Relaxed point defects in SbN9 (P-1)

Each is one defect in a periodic cell, named by the atoms that it adds and removes. Nearby atoms may have rearranged, and its site needn't be the most stable one. Unless it was free, the lattice is the bulk crystal's, which may come from another functional.

C in place of one N atom (CN71Sb8, charge -1), loosely relaxed in r2SCAN+rVV10:
80
Lattice="4.5097 6.3147 -6.339 3.0279 -7.3066 -6.3977 -8.565 6.342 -6.2324" pbc="T T T"
N -1.698 5.99 -17.696
N 0.752 3.19 -16.335
N -2.616 3.598 -15.946
N -0.354 6.964 -14.884
N 2.167 1.17 -14.673
N -0.695 5.928 -14.523
Sb -0.246 2.662 -13.797
N -3.94 5.019 -13.666
N 1.679 1.6 -13.641
N -3.216 4.265 -13.186
N -2.449 3.448 -12.701
N -1.063 1.217 -12.448
N 5.493 1.325 -12.424
N -0.372 8.205 -12.313
N -0.293 0.434 -11.917
N 6.205 0.456 -11.939
N 0.372 7.347 -11.86
N 1.063 3.21 -11.695
N -5.344 3.111 -11.641
N -4.749 10.054 -11.569
Sb 2.976 2.154 -11.515
N 0.406 -0.304 -11.386
N 1.075 6.554 -11.418
Sb -2.856 8.987 -11.429
Sb -3.265 2.075 -11.086
N -2.994 -1.023 -10.777
N 3.511 -1.025 -10.745
N -5.95 3.586 -10.697
N 0.596 3.725 -10.688
N -2.357 5.919 -10.691
N -5.209 10.49 -10.526
N 3.158 -2.074 -10.425
N -3.378 -2.042 -10.408
N -2.76 4.918 -10.295
N 2.805 -3.184 -10.071
N 3.458 3.676 -9.986
N -3.179 3.871 -9.844
N -6.502 4.025 -9.788
N 0.153 4.213 -9.752
N -0.588 -2.698 -9.67
N -1.515 1.547 -9.583
N 5.338 1.147 -9.29
N -0.402 8.067 -9.243
N 1.944 1.693 -9.054
N -3.784 8.483 -8.966
N -4.536 1.76 -8.932
N 1.542 0.61 -8.653
N -4.178 7.389 -8.596
N 2.375 7.381 -8.567
N 4.86 1.6 -8.352
C -1.751 1.851 -8.448
N 1.156 -0.41 -8.297
N -4.567 6.362 -8.257
N 1.972 6.364 -8.204
N -2.088 -1.166 -7.565
Sb 2.51 3.193 -7.553
Sb 1.995 -3.688 -7.493
N -1.363 5.658 -7.546
N 3.791 -4.832 -7.432
Sb -3.924 3.273 -7.357
N 4.363 2.074 -7.341
N -2.101 2.224 -7.287
N -1.407 -1.945 -7.067
N -7.303 4.829 -7.057
N -0.655 4.885 -7.076
N -0.656 -2.777 -6.578
N 0.099 4.054 -6.596
N -6.535 4.03 -6.544
N 1.608 1.842 -6.124
N 2.318 0.948 -5.683
Sb -0.829 2.625 -5.26
N -2.676 3.78 -5.28
N 2.972 0.117 -5.239
N -0.337 -0.511 -4.408
N -3.151 4.201 -4.235
N -0.692 -1.539 -4.043
N 1.617 1.646 -3.079
N -1.734 2.143 -2.628
N 1.18 2.056 -2.1
N 0.551 -0.77 -1.335

C in place of one N atom (CN71Sb8, charge +1), loosely relaxed in r2SCAN+rVV10:
80
Lattice="4.5097 6.3147 -6.339 3.0279 -7.3066 -6.3977 -8.565 6.342 -6.2324" pbc="T T T"
N -1.566 6.24 -17.716
N 0.649 3.218 -16.295
N -2.72 3.735 -16.06
N 2.07 1.142 -14.723
N -0.638 5.908 -14.558
Sb -0.261 2.671 -13.831
N 1.62 1.602 -13.686
N -3.853 5.256 -13.599
N -3.301 4.322 -13.238
N -2.668 3.338 -12.858
N -1.107 1.239 -12.455
N 5.419 1.4 -12.409
N -0.388 8.16 -12.349
N -0.372 0.372 -12.001
N 6.218 0.612 -11.943
N 0.403 7.348 -11.883
Sb -3.758 1.808 -11.84
N -5.343 3.219 -11.65
N 1.098 3.257 -11.707
N -4.787 10.125 -11.626
N 0.302 -0.435 -11.542
Sb 2.968 2.156 -11.512
N 1.121 6.59 -11.408
Sb -2.935 9.029 -11.406
N 3.408 -1 -10.676
N 0.636 3.752 -10.692
N -2.966 -1.008 -10.623
N -5.8 3.626 -10.593
N -2.461 5.739 -10.629
N -5.279 10.597 -10.607
N -3.414 -2.021 -10.315
N 3.009 -2.023 -10.336
N -2.902 4.849 -10.13
N 2.604 -3.12 -9.98
N 3.528 3.659 -10.031
N -0.64 -2.688 -9.677
N -1.875 1.961 -9.743
N 0.19 4.219 -9.742
N -6.271 4.056 -9.64
N 5.396 1.224 -9.255
N -0.821 1.347 -9.282
N -0.528 8.009 -9.294
N 2.012 1.67 -9.076
N -4.459 1.739 -8.957
N -3.894 8.523 -8.98
N 1.688 0.564 -8.675
N -4.803 0.634 -8.571
N -4.322 7.449 -8.583
N 4.112 -5.144 -8.517
N 2.261 7.403 -8.509
C -1.688 1.949 -8.38
N 1.334 -0.466 -8.313
N 4.896 1.673 -8.329
N -4.745 6.446 -8.214
N 1.936 6.37 -8.132
Sb 1.647 -3.568 -7.647
N 3.628 -4.701 -7.476
N -1.907 -1.011 -7.524
Sb 2.506 3.212 -7.543
N -7.84 5.701 -7.497
N -1.355 5.687 -7.511
N 4.375 2.142 -7.324
N -2.108 2.281 -7.252
Sb -4.041 3.25 -7.323
N -1.312 -1.889 -7.089
N -7.191 4.899 -6.995
N -0.677 4.907 -7.016
N -0.651 -2.828 -6.66
N -6.487 4.039 -6.485
N 0.065 4.067 -6.519
N 1.582 1.844 -6.157
N 2.312 0.989 -5.672
N -2.78 3.752 -5.293
N 2.986 0.2 -5.184
Sb -0.874 2.65 -5.228
N -0.191 -0.546 -4.433
N -3.24 4.198 -4.254
N -0.582 -1.569 -4.089
N 1.491 1.772 -3.111
N -1.918 2.177 -2.619

C in place of one N atom (CN71Sb8, charge +3), loosely relaxed in r2SCAN+rVV10:
80
Lattice="4.5097 6.3147 -6.339 3.0279 -7.3066 -6.3977 -8.565 6.342 -6.2324" pbc="T T T"
N -1.598 6.078 -17.736
N 0.958 2.983 -16.541
N -2.431 3.628 -15.894
N -0.563 5.935 -14.69
N 2.253 1.087 -14.582
N -3.743 5.286 -13.658
N 1.759 1.518 -13.546
Sb -0.002 2.736 -13.54
N -3.152 4.401 -13.242
N -2.499 3.457 -12.797
N -1.055 1.238 -12.464
N 5.471 1.354 -12.384
N -0.812 8.295 -12.43
N -0.361 0.354 -11.955
N -0.283 7.272 -11.957
N 6.237 0.509 -11.939
Sb -3.633 1.966 -11.766
N 1.103 3.144 -11.683
N -5.315 3.263 -11.697
Sb -2.803 9.131 -11.746
N 0.263 6.349 -11.577
N 0.262 -0.472 -11.47
N -4.699 10.019 -11.548
Sb 3.152 2.064 -11.428
N 3.563 -1.104 -10.767
N -2.985 -1.083 -10.713
N 0.56 3.584 -10.668
N -5.803 3.692 -10.66
N -3.281 -2.167 -10.495
N -2.67 5.148 -10.496
N -2.804 6.29 -10.523
N -5.059 10.488 -10.47
N 3.148 -2.121 -10.433
C -2.99 7.558 -10.346
N 2.721 -3.202 -10.043
N 3.526 3.641 -9.974
N -0.548 -2.77 -9.666
N 0.111 3.982 -9.698
N -6.312 4.138 -9.737
N -1.243 1.142 -9.191
N 5.452 1.272 -9.233
N -3.607 7.952 -9.124
N -0.276 7.965 -9.119
N 2.078 1.618 -8.962
N -4.487 1.833 -8.984
N 1.681 0.517 -8.592
N -4.766 0.687 -8.647
N -4.286 7.076 -8.553
N 2.419 7.316 -8.537
N 4.308 -5.123 -8.414
N 1.3 -0.516 -8.274
N -1.736 1.54 -8.239
N 5.049 1.651 -8.236
N 2.019 6.296 -8.2
N -4.864 6.35 -7.89
Sb 1.727 -3.618 -7.583
N -1.471 5.444 -7.58
N -2.074 -1.315 -7.502
Sb 2.416 3.155 -7.464
N 3.797 -4.684 -7.384
Sb -3.959 3.224 -7.368
N -2.23 1.959 -7.191
N 4.532 2.052 -7.188
N -7.312 5.008 -7.208
N -1.333 -2.066 -7.051
N -0.73 4.706 -7.105
N -6.518 4.179 -6.771
N -0.555 -2.892 -6.588
N 0.043 3.891 -6.617
N 1.579 1.8 -6.047
N 2.295 0.904 -5.613
N -2.806 3.522 -5.267
N 2.941 0.07 -5.17
Sb -0.81 2.545 -5.103
N -0.323 -0.541 -4.436
N -3.222 4.055 -4.243
N -0.65 -1.576 -4.062
N 1.698 1.793 -3.004
N -1.681 2.085 -2.599
N 0.559 -0.545 -1.426

C in place of one N atom (CN71Sb8, atomic moments summing to 0.7 μB), loosely relaxed in r2SCAN+rVV10:
80
Lattice="4.5097 6.3147 -6.339 3.0279 -7.3066 -6.3977 -8.565 6.342 -6.2324" pbc="T T T"
N -1.573 6.171 -17.686
N 0.611 3.233 -16.243
N -2.748 3.708 -15.997
N -0.383 6.832 -14.859
N 2.084 1.142 -14.718
N -0.691 5.797 -14.458
N 1.648 1.575 -13.665
Sb -0.247 2.658 -13.748
N -3.821 5.145 -13.541
N -3.23 4.239 -13.17
N -2.561 3.287 -12.784
N -1.053 1.209 -12.369
N 5.545 1.464 -12.375
N -0.454 8.15 -12.358
N -0.302 0.359 -11.914
N 6.285 0.612 -11.913
N 0.356 7.352 -11.902
N 1.148 3.231 -11.687
Sb -3.489 1.774 -11.555
N -4.839 10.112 -11.58
N 0.393 -0.434 -11.466
Sb 3.057 2.154 -11.546
N -5.104 3.203 -11.505
N 1.111 6.618 -11.446
Sb -2.978 9.06 -11.382
N 3.422 -1.07 -10.743
N 0.733 3.8 -10.69
N -2.392 5.894 -10.705
N -5.319 10.576 -10.553
N -2.935 -1.013 -10.529
N -5.678 3.613 -10.516
N 3.006 -2.092 -10.413
N -3.42 -2.015 -10.244
N -2.947 5.098 -10.164
N 2.582 -3.185 -10.074
N 3.591 3.646 -10.029
N -2.075 2.381 -9.89
N 0.336 4.339 -9.758
N -0.658 -2.74 -9.73
N -6.253 4.043 -9.618
N -0.89 1.646 -9.454
N -0.527 8.033 -9.306
N 5.373 1.15 -9.199
N 2.096 1.656 -9.105
N -4.597 1.615 -8.952
N -3.9 8.515 -8.906
N 1.663 0.578 -8.729
N 4.126 -5.147 -8.556
C -1.797 2.111 -8.581
N -4.338 7.449 -8.501
N 1.243 -0.436 -8.396
N 2.251 7.413 -8.45
N 4.889 1.633 -8.281
N -4.765 6.452 -8.121
N 1.908 6.401 -8.03
Sb 1.814 -3.608 -7.687
Sb 2.492 3.196 -7.599
N -1.391 5.697 -7.569
N 3.672 -4.722 -7.502
N -1.963 -1.059 -7.536
N -2.204 2.285 -7.381
Sb -4.114 3.206 -7.401
N 4.373 2.143 -7.293
N -1.329 -1.908 -7.094
N -0.719 4.896 -7.1
N -7.281 4.907 -6.978
N -0.623 -2.809 -6.662
N 0.013 4.037 -6.624
N -6.552 4.097 -6.423
N 1.542 1.833 -6.21
N 2.259 0.966 -5.725
Sb -0.963 2.581 -5.398
N -2.836 3.737 -5.381
N 2.922 0.167 -5.24
N -0.192 -0.542 -4.447
N -3.274 4.161 -4.32
N -0.551 -1.572 -4.09
N 1.535 1.762 -3.14
N -1.917 2.163 -2.604
N 0.617 -0.677 -1.292

C in place of one N atom (CN71Sb8, charge +2, atomic moments summing to 0.7 μB), loosely relaxed in r2SCAN+rVV10:
80
Lattice="4.5097 6.3147 -6.339 3.0279 -7.3066 -6.3977 -8.565 6.342 -6.2324" pbc="T T T"
N -1.565 6.2 -17.749
N 1.084 3.894 -16.818
N -2.442 3.52 -15.958
N 2.282 1.141 -14.593
N -0.522 5.885 -14.65
N 1.757 1.59 -13.58
Sb -0.048 2.749 -13.611
N -3.428 5.506 -13.431
N -2.981 4.506 -13.104
N -2.444 3.455 -12.753
N 5.462 1.389 -12.476
N -1.015 1.288 -12.422
N -0.442 8.137 -12.341
N 6.251 0.588 -11.996
N -0.294 0.438 -11.902
N 0.319 7.293 -11.87
Sb -3.653 1.969 -11.761
N 1.066 3.292 -11.783
N -5.3 3.303 -11.721
Sb -2.887 8.762 -11.718
N -4.744 9.943 -11.638
Sb 3.085 2.185 -11.469
N 0.348 -0.36 -11.392
N 1.027 6.515 -11.42
N 3.579 -1.06 -10.797
N 0.482 3.76 -10.802
N -3.127 -1.345 -10.75
N -5.776 3.743 -10.684
N -5.111 10.398 -10.564
N 3.18 -2.08 -10.454
N 2.77 -3.169 -10.068
N -2.944 4.525 -10.096
N -2.226 10.052 -10.092
N 3.416 3.786 -10.044
N -0.021 4.194 -9.876
N -3.03 5.671 -9.921
N -6.267 4.205 -9.758
C -2.924 6.948 -9.806
N -0.555 -2.754 -9.68
N 5.277 1.298 -9.466
N -1.29 1.304 -9.352
N 1.852 1.783 -9.128
N -0.228 8.004 -9.111
N -4.555 1.792 -8.998
N -3.706 7.601 -8.864
N 1.591 0.654 -8.732
N -4.787 0.644 -8.637
N 2.438 7.371 -8.583
N 4.763 1.688 -8.517
N 4.284 -5.154 -8.422
N 1.329 -0.404 -8.37
N -1.725 1.686 -8.364
N 2.044 6.354 -8.233
N -4.464 6.873 -8.171
Sb 1.716 -3.573 -7.655
Sb 2.417 3.245 -7.574
N -1.955 -1.137 -7.547
N 4.25 2.083 -7.485
N -1.473 5.658 -7.471
N 3.802 -4.641 -7.414
Sb -4.048 3.175 -7.368
N -5.146 6.335 -7.439
N -2.174 2.084 -7.295
N -7.305 4.72 -7.165
N -1.271 -1.937 -7.093
N -0.754 4.863 -7.059
N -6.534 3.865 -6.754
N -0.543 -2.811 -6.632
N 0.008 4.006 -6.641
N 1.541 1.856 -6.156
N 2.28 0.995 -5.702
N 2.97 0.196 -5.252
N -2.742 3.677 -5.315
Sb -0.805 2.621 -5.18
N -0.219 -0.455 -4.449
N -3.183 4.128 -4.269
N -0.648 -1.462 -4.104
N 1.646 1.7 -2.997
N -1.673 2.138 -2.658
N 0.552 -0.813 -1.333

V in place of one Sb atom (N72Sb7V), loosely relaxed in r2SCAN+rVV10:
80
Lattice="4.5097 6.3147 -6.339 3.0279 -7.3066 -6.3977 -8.565 6.342 -6.2324" pbc="T T T"
N 0.811 3.05 -16.356
N -2.435 3.6 -15.845
N -0.169 6.361 -15.166
N 2.204 1.128 -14.658
Sb -0.111 2.87 -14.046
N 1.742 1.717 -13.686
N -3.288 5.51 -13.23
N -3.434 4.484 -12.798
N -1.913 2.303 -12.667
N -0.545 8.293 -12.728
N 5.378 1.332 -12.483
N 0.039 7.274 -12.365
N 5.982 0.337 -12.092
N 0.551 6.317 -12.003
N 0.029 0.114 -11.832
V -3.652 2.659 -11.836
N 6.487 -0.606 -11.69
N 1.024 3.195 -11.714
N -1.825 2.853 -11.552
Sb -2.841 8.926 -11.59
Sb 2.917 2.193 -11.537
N -4.727 10.017 -11.514
N -5.503 6.591 -11.279
N 0.517 -0.587 -11.123
N -4.174 1.086 -10.882
N -2.563 -1.325 -10.781
N 3.546 -1.06 -10.835
N 0.6 3.732 -10.696
N 3.224 -2.11 -10.498
N -5.106 10.468 -10.45
N -3.127 -2.247 -10.403
N 3.721 4.786 -10.308
N -2.667 5.784 -10.182
N 2.888 -3.205 -10.078
N 3.369 3.683 -9.925
N -3.13 4.757 -9.941
N -4.416 0.611 -9.809
N 0.204 4.241 -9.752
N -3.604 3.648 -9.707
N -6.653 4.077 -9.727
N -0.511 -2.97 -9.482
N 5.345 1.219 -9.312
N -1.236 1.309 -9.259
N -0.397 7.896 -9.178
N 1.891 1.687 -8.941
N -3.721 8.474 -8.803
N 1.608 0.59 -8.49
N 4.864 1.67 -8.377
N -1.766 1.766 -8.355
N 4.269 -5.031 -8.318
N 2.004 6.337 -8.303
N -4.235 7.502 -8.278
N 1.328 -0.453 -8.095
N -4.73 6.556 -7.856
N -1.898 -1.102 -7.563
Sb 2.474 3.23 -7.52
N -1.558 5.45 -7.451
Sb 1.836 -3.604 -7.45
N 4.364 2.134 -7.357
N 3.828 -4.49 -7.316
N -2.267 2.197 -7.319
Sb -3.882 3.573 -7.305
N -1.274 -1.887 -7.008
N -0.763 4.722 -7.035
N -7.339 4.945 -7.013
N 0.039 3.921 -6.603
N -6.578 4.093 -6.579
N -0.577 -2.731 -6.458
N 1.637 1.886 -5.999
N 2.931 -2.905 -5.529
N 2.376 1.037 -5.521
N -2.687 3.588 -5.163
Sb -0.715 2.534 -5.043
N 2.387 -2.577 -4.491
N -0.432 -0.502 -4.339
N -3.138 3.978 -4.096
N 1.633 1.765 -2.867
N -1.518 2.056 -2.675
N -2.018 1.003 -2.317
N 0.542 -0.598 -1.238

V in place of one Sb atom (N72Sb7V, charge +2), loosely relaxed in r2SCAN+rVV10:
80
Lattice="4.5097 6.3147 -6.339 3.0279 -7.3066 -6.3977 -8.565 6.342 -6.2324" pbc="T T T"
N 0.849 3.138 -16.255
N -2.449 3.606 -15.879
N -0.519 6.083 -15.14
N 2.368 1.12 -14.729
Sb 0.154 2.83 -14.197
N 1.895 1.698 -13.751
N -3.578 5.367 -13.609
N -3.686 4.387 -13.095
N -2.288 2.024 -12.594
N 5.224 1.312 -12.539
N -0.436 8.097 -12.509
N 5.88 0.352 -12.15
N 0.236 7.145 -12.104
N 0.066 0.125 -11.943
N 6.439 -0.562 -11.747
V -4.048 2.644 -11.676
N 1.018 3.063 -11.671
N 0.826 6.252 -11.708
N -2.027 2.221 -11.475
Sb -2.829 8.871 -11.543
N -4.621 10.089 -11.53
Sb 2.952 2.188 -11.362
N 0.566 -0.521 -11.19
N -5.439 6.734 -11.22
N -2.744 -1.162 -10.773
N 3.567 -1.016 -10.769
N 0.469 3.534 -10.683
N -2.223 6.019 -10.672
N -2.869 5.065 -10.563
N 3.207 -2.065 -10.473
N -4.448 1.32 -10.471
N -5.055 10.502 -10.468
N -3.583 4.102 -10.439
N -3.201 -2.104 -10.317
N 3.741 4.858 -10.282
N 2.823 -3.166 -10.1
N 3.359 3.769 -9.874
N -0.065 3.975 -9.771
N -0.555 -2.88 -9.643
N -4.747 0.53 -9.622
N -6.612 4.282 -9.586
N 5.426 1.382 -9.318
N -0.224 7.893 -9.244
N -1.181 0.937 -9.097
N 1.987 1.755 -8.878
N -3.586 8.448 -8.908
N 2.481 7.302 -8.664
N 1.744 0.644 -8.428
N -4.045 7.434 -8.406
N -1.703 1.51 -8.254
N 4.965 1.776 -8.346
N 2.052 6.285 -8.342
N 4.201 -4.963 -8.129
N 1.503 -0.409 -8.038
N -4.497 6.462 -8
N -2.308 -1.444 -7.612
N -1.452 5.512 -7.59
Sb 1.606 -3.613 -7.529
Sb 2.529 3.334 -7.491
N -2.18 2.072 -7.273
N 4.461 2.194 -7.308
N 3.625 -4.465 -7.159
Sb -3.92 3.329 -7.182
N -7.629 5.837 -7.226
N -0.703 4.775 -7.127
N -1.5 -2.02 -7.024
N -6.998 4.965 -6.84
N 0.093 3.974 -6.66
N -0.677 -2.676 -6.418
N -6.32 4.017 -6.441
N 1.648 2.007 -5.903
N 2.678 -2.903 -5.441
N 2.396 1.161 -5.425
N -2.771 3.719 -5.355
Sb -0.624 2.598 -5.147
N 2.274 -2.465 -4.376
N -0.387 -0.445 -4.322
N -3.245 4.092 -4.286
N -1.598 2.072 -2.681
N 1.67 1.874 -2.643

V in place of one Sb atom (N72Sb7V, charge +4), loosely relaxed in r2SCAN+rVV10:
80
Lattice="4.5097 6.3147 -6.339 3.0279 -7.3066 -6.3977 -8.565 6.342 -6.2324" pbc="T T T"
N -1.975 3.478 -16.908
N 0.805 3.237 -16.088
N -2.401 3.94 -15.946
N -0.352 6.146 -14.824
N 2.182 1.122 -14.621
N -3.538 1.203 -14.638
Sb -0.003 2.878 -14.031
N 1.708 1.698 -13.639
N 4.731 1.143 -13.042
N -4.031 3.77 -12.991
N 5.044 -0.017 -12.813
N 5.294 -1.093 -12.513
N -0.484 8.394 -12.314
N -3.456 3.032 -12.225
N 0.2 7.408 -12.028
N -5.251 0.061 -11.937
N -1.251 1.584 -11.838
N 1.209 3.392 -11.769
N 0.774 6.468 -11.734
N -4.574 10.31 -11.553
Sb 2.989 2.211 -11.506
Sb -2.886 9.019 -11.48
N -0.416 0.77 -11.441
N -5.286 6.79 -11.203
N 0.404 0.035 -11.14
V -2.665 2.307 -10.756
N 0.69 3.799 -10.738
N -2.21 6.152 -10.705
N -0.381 -2.938 -10.644
N 3.326 -0.916 -10.551
N 3.001 -2.008 -10.453
N -2.708 -1.068 -10.521
N -2.4 5.078 -10.357
N 2.613 -3.156 -10.246
N -3.204 -2.014 -10.11
N 3.629 3.725 -9.979
N -6.156 3.811 -9.854
N -2.567 3.96 -9.911
N -4.118 1.61 -9.847
N 0.187 4.173 -9.78
N -0.483 -3.024 -9.483
N -1.497 1.571 -9.199
N -4.455 0.674 -9.148
N 5.476 1.046 -9.077
N -0.377 7.9 -9.119
N 2.003 6.133 -9.001
N 2.068 1.794 -8.932
N -3.704 8.495 -8.788
N 1.624 0.743 -8.484
N -4.049 7.46 -8.254
N 5.054 1.633 -8.19
N 1.2 -0.261 -8.123
N -1.861 1.92 -8.133
Sb 1.148 -3.716 -8.001
N -4.43 6.474 -7.797
Sb 2.643 3.411 -7.653
N -7.761 5.605 -7.706
N 3.96 -1.92 -7.511
N -1.9 -0.961 -7.472
N -1.257 5.61 -7.439
N 4.575 2.284 -7.255
N -1.258 -1.814 -7.061
N -2.237 2.284 -7.078
Sb -4.282 3.694 -7.088
N -0.532 4.788 -7.1
N -7.044 4.97 -7.088
N 0.252 3.906 -6.773
N -0.579 -2.747 -6.64
N -6.321 4.244 -6.395
N 3.115 -5.358 -6.289
N 1.839 2.069 -5.935
N 2.56 1.213 -5.431
N -3.283 4.563 -5.409
Sb -0.266 2.529 -5.228
N 2.274 -2.646 -4.719
N -0.009 -0.541 -4.459
N -0.445 -1.527 -4.064
N -1.659 1.998 -3.037
N 1.404 2.017 -2.934
N -2.099 0.876 -2.819

V in place of one Sb atom (N72Sb7V, charge -2, atomic moments summing to 1.8 μB), loosely relaxed in r2SCAN+rVV10:
80
Lattice="4.5097 6.3147 -6.339 3.0279 -7.3066 -6.3977 -8.565 6.342 -6.2324" pbc="T T T"
N 0.719 3.707 -16.448
N -2.585 3.627 -15.944
N 2.086 1.328 -14.765
N -0.27 6.855 -14.668
N -0.754 5.905 -14.236
N 1.695 1.685 -13.674
Sb -0.405 2.531 -13.554
N -4.072 4.282 -13.457
N -3.339 3.515 -13.005
N -0.807 0.762 -12.462
N -2.59 2.675 -12.539
N 5.342 1.439 -12.43
N -0.332 8.399 -12.356
N 5.93 0.448 -12.02
N 0.359 7.521 -11.874
N 0.101 0.247 -11.845
N 6.505 -0.47 -11.645
Sb 3.071 2.151 -11.619
N 1.014 3.116 -11.62
N -4.72 10.147 -11.591
N 1.036 6.707 -11.416
Sb -2.713 9.294 -11.443
N 0.921 -0.269 -11.226
N -5.102 2.428 -11.232
N -2.326 5.753 -10.875
N -3.455 -0.381 -10.836
V -3.185 1.782 -10.611
N 0.616 3.655 -10.601
N -3.628 -1.479 -10.497
N -5.773 3.117 -10.511
N -5.186 10.552 -10.538
N 3.65 -0.99 -10.383
N -2.693 4.78 -10.368
N 3.18 -2 -10.09
N 3.53 3.678 -10.079
N -0.666 -2.484 -9.896
N 2.698 -3.089 -9.839
N -6.429 3.775 -9.814
N -3.063 3.756 -9.847
N 0.25 4.164 -9.639
N -1.707 1.565 -9.447
N -0.587 8.294 -9.408
N 5.454 1.041 -9.12
N 2.129 1.651 -9.008
N -3.778 8.579 -8.958
N -4.291 1.548 -8.8
N -4.115 7.421 -8.769
N 1.671 0.6 -8.591
N -4.458 6.338 -8.601
N 2.137 7.543 -8.584
N -1.226 1.766 -8.336
N 1.232 -0.398 -8.231
N 4.991 1.598 -8.234
N 1.841 6.49 -8.226
Sb 1.932 -3.627 -7.707
N 3.436 -5.11 -7.594
N -2.193 -1.097 -7.585
Sb 2.597 3.218 -7.562
Sb -3.793 3.345 -7.589
N -1.214 5.794 -7.536
N 4.508 2.186 -7.27
N -1.914 2.405 -7.335
N -7.363 4.955 -7.193
N -1.504 -1.893 -7.126
N -0.515 5.051 -7.008
N -0.726 -2.725 -6.687
N -6.507 4.339 -6.584
N 0.222 4.25 -6.454
N 1.653 1.916 -6.143
N 2.296 0.944 -5.761
Sb -0.885 2.654 -5.475
N 2.88 0.036 -5.377
N -2.622 3.935 -5.409
N -0.294 -0.508 -4.521
N -3.153 4.371 -4.404
N -0.631 -1.54 -4.148
N 1.694 1.73 -3.124
N -2.093 2.335 -2.668
N 1.047 1.982 -2.207
N 0.407 -0.814 -1.56

V in place of one Sb atom (N72Sb7V, charge -1, atomic moments summing to 3.9 μB), loosely relaxed in r2SCAN+rVV10:
80
Lattice="4.5097 6.3147 -6.339 3.0279 -7.3066 -6.3977 -8.565 6.342 -6.2324" pbc="T T T"
N 0.828 3.308 -16.409
N -2.179 3.505 -15.86
N -0.371 5.877 -15.078
N 2.209 1.299 -14.681
Sb -0.201 3.202 -14.558
N 1.698 1.962 -13.788
N -3.387 5.234 -13.462
N -3.596 4.275 -12.917
N -0.437 8.123 -12.813
N -2.281 1.624 -12.552
N 5.165 1.283 -12.533
N 0.204 7.226 -12.269
N 5.852 0.351 -12.134
N 0.203 0.054 -11.822
N 6.452 -0.535 -11.727
N -1.803 2.198 -11.695
V -4.053 2.705 -11.687
N 0.781 6.385 -11.747
Sb 2.766 2.226 -11.565
N 0.95 3.328 -11.63
Sb -2.823 8.913 -11.633
N -4.721 9.944 -11.616
N -5.324 6.597 -11.192
N 0.7 -0.672 -11.144
N -2.649 -1.054 -10.928
N 3.624 -1.026 -10.581
N 0.523 3.714 -10.555
N -5.267 10.464 -10.606
N -3.171 -1.957 -10.465
N -2.293 5.98 -10.535
N 3.708 4.782 -10.363
N 3.193 -2.05 -10.282
N -4.445 1.287 -10.284
N -2.848 4.983 -10.337
N -3.417 3.938 -10.122
N 3.406 3.665 -9.987
N 2.736 -3.115 -9.909
N -0.385 -2.999 -9.585
N 0.069 4.091 -9.571
N -4.662 0.413 -9.52
N -6.693 4.229 -9.546
N -1.101 1.172 -9.277
N 5.475 1.261 -9.333
N -0.393 8 -9.165
N -3.587 8.567 -9.042
N 2.031 1.606 -8.908
N 2.414 7.297 -8.681
N 1.738 0.508 -8.489
N -4.004 7.574 -8.477
N -1.615 1.681 -8.389
N 5.009 1.667 -8.371
N 1.993 6.284 -8.337
N 4.103 -5.015 -8.151
N 1.446 -0.538 -8.094
N -4.419 6.613 -8.002
N -2.007 -1.141 -7.68
Sb 1.547 -3.581 -7.481
N -2.084 2.153 -7.367
N -1.395 5.498 -7.428
N 4.511 2.091 -7.332
Sb 2.554 3.187 -7.349
N -7.851 5.836 -7.326
N 3.55 -4.561 -7.159
Sb -3.744 3.463 -7.164
N -1.354 -1.885 -7.1
N -0.626 4.789 -6.936
N -7.177 4.998 -6.925
N -0.663 -2.695 -6.502
N -6.439 4.102 -6.539
N 0.144 4.002 -6.419
N 1.719 1.745 -5.996
N 2.508 0.979 -5.475
N 2.596 -2.878 -5.429
N -2.759 3.548 -5.287
Sb -0.838 2.635 -4.9
N -0.487 -0.479 -4.367
N -3.552 4.101 -4.35
N 2.195 -2.489 -4.349
N 1.581 1.856 -2.686
N -1.671 2.075 -2.678
